Relaxed crystal structures

La3SbO3 (C2/m), relaxed in r2SCAN:
{"group": "C2/m", "cell": {"a": 13.893, "b": 4.123, "c": 12.379, "beta": 118.66}, "sites": [["La", "4i", 0.1192, 0, 0.4442], ["La", "4i", 0.1279, 0, 0.8989], ["La", "4i", 0.3462, 0, 0.7933], ["Sb", "4i", 0.377, 0, 0.317], ["O", "4i", 0.064, 0, 0.2024], ["O", "4i", 0.3104, 0, 0.589], ["O", "4i", 0.3392, 0, 0.9883]]}

Tb(OH)3 (P63/m), relaxed in r2SCAN:
{"group": "P6_3/m", "cell": {"a": 6.28, "c": 3.556}, "sites": [["Tb", "2c", "1/3", "2/3", 0.25], ["O", "6h", 0.3951, 0.0834, 0.25], ["H", "6h", 0.2761, 0.1373, 0.25]]}
